Relaxed structures: I41/amd Sn(101) on Pm-3m MgPd(110)

5 cells of Sn(101) on 7 of MgPd(110), with [13-1] along [2-21]; the film is strained by +1.5% and −0.8% in the plane and −0.2% along its normal. The learned potential PET-MAD placed the film on the substrate, for up to three pairs of terminations. DFT then relaxed up to 6 Å on each side of the interface, with the rest of the substrate held and the rest of the film rigid, and the same atoms of each slab alone.

The strained slab of I41/amd Sn(101) alone (Sn50), relaxed in r2SCAN+rVV10:
50
Lattice="3.1422 8.8875 0 -9.4266 4.4437 0 0 0 25.6" pbc="T T F"
Sn -0.554 2.257 7.116
Sn -5.585 6.715 7.102
Sn -1.192 6.719 7.093
Sn -6.206 11.143 7.122
Sn -1.827 11.174 7.076
Sn -7.778 4.768 7.533
Sn 1.001 4.778 7.542
Sn -4.001 9.214 7.541
Sn -3.388 4.782 7.551
Sn 0.363 9.234 7.553
Sn -6.184 3.334 9.648
Sn -6.818 7.785 9.65
Sn -1.795 3.337 9.658
Sn -2.416 7.777 9.656
Sn 1.973 7.787 9.653
Sn -8.939 5.759 10.261
Sn -4.547 5.761 10.27
Sn -0.142 5.756 10.268
Sn -5.173 10.207 10.264
Sn -0.775 10.201 10.274
Sn -7.27 4.305 12.426
Sn -2.871 4.305 12.426
Sn -7.899 8.748 12.426
Sn -3.5 8.748 12.426
Sn 0.899 8.749 12.426
Sn -0.667 2.341 13.137
Sn -5.694 6.785 13.137
Sn -1.295 6.785 13.137
Sn -6.323 11.229 13.137
Sn -1.924 11.229 13.137
Sn -8.415 5.32 15.246
Sn -4.016 5.32 15.246
Sn 0.383 5.32 15.246
Sn -4.645 9.764 15.246
Sn -0.246 9.764 15.246
Sn -6.197 3.355 15.919
Sn -1.798 3.355 15.919
Sn -6.826 7.799 15.919
Sn -2.427 7.799 15.919
Sn 1.972 7.799 15.919
Sn -0.075 1.849 17.956
Sn -5.103 6.293 17.956
Sn -0.704 6.293 17.956
Sn -5.731 10.737 17.956
Sn -1.332 10.737 17.956
Sn -7.336 4.365 18.566
Sn -2.937 4.365 18.566
Sn 1.462 4.365 18.566
Sn -3.566 8.809 18.566
Sn 0.834 8.809 18.566
